Crystal record: Y7Ni2Se2 (Imm2)

This crystal was modelled from Y7Ni2Te2 (Imm2; itself a constructed crystal) by replacing Te by Se.

Method
Structure relaxed by r2SCAN in our DFT code. Relaxed separately: the hybrid HSE06 (our DFT code), PBEsol (our DFT code) and the machine-learned potential PET-OMat-S.

Computing times, on virtual CPUs of a shared AMD EPYC server
Method | k-points | One run
r2SCAN (our DFT code) | 8×8×8 | 2.2 min on 2 CPUs
r2SCAN (VASP) | 8×8×8 | not given
PBEsol (our DFT code) | 8×8×8 | 3.2 min on 1 CPU
r2SCAN+rVV10 (our DFT code) | 8×8×8 | 3.4 min on 4 CPUs
HISS (our DFT code) | 8×8×8 | 1.9 min on 16 CPUs
HSE06 (our DFT code) | 8×8×8 | 1.8 min on 16 CPUs
PET-OMat-S | n/a | under 1 s on 1 CPU
PBEsol+DMFT (w2dynamics) | 10×10×10 | not given
One run is the wall time to compute the 11-atom cell from scratch, at fixed geometry with those k-points, plus any analysis of its bands, orbitals and charges, which differs between methods. DMFT's k-points and times are for primitive cells, which can have fewer atoms, and one run covers its bands and all the iterations of its loop.

The properties listed below are for a state with no moment on Ni. HSE06 tends to make a metal's bands too wide and its moments too large, so a GGA is often nearer to measurement. The density of states is a broadened average over interpolated bands, and can be 20% or more from the value at the Fermi level itself. The k-mesh alone can make changes of about 3% in the density of states, so its trend here is hardly resolved.

Structure
The crystal is orthorhombic (Imm2). Its primitive cell in extended XYZ format, in Å:
11
Lattice="3.8202 0 0 -1.9101 7.5821 4.6902 1.9101 -7.5821 4.6902" pbc="T T T"
Ni 1.91 3.936 5.413
Ni 1.91 -3.936 5.413
Y 0 0 9.248
Y 3.82 -1.876 5.495
Y 0 1.876 5.495
Y 3.82 -4.746 3.574
Y 0 4.746 3.574
Y 1.91 2.079 2.189
Y 1.91 -2.079 2.189
Se 0 0 3.158
Se 1.91 0 6.927

Stability
At 0 K, PET-OMat-S finds no imaginary vibration in a supercell of 44 atoms.

Properties
Method | Formation energy (eV/atom) | Volume per atom (Å³) | Bulk modulus (GPa) | Density of states within 0.4 eV of E_F (states/eV per atom)
r2SCAN | −0.897 | 24.70 | n/a | 0.81
HSE06 | −0.900 | 24.76 | n/a | 0.62
PBEsol | −0.836 | 23.58 | n/a | 0.90
PET-OMat-S | −0.811 | 24.57 | 61 | n/a

It has no band gap in r2SCAN. It has none in HISS or HSE06 either. Dynamical mean-field theory (PBEsol+DMFT in w2dynamics; U = 8.5 eV and J = 0.93 eV on Ni d; a static U of 3 eV on Se p) describes the paramagnet at 600 K. Such results depend on U and J, and some true Mott insulators stay metals. The paramagnet is a Fermi liquid. It has a mass enhancement of 1.0 and no large unscreened d moment.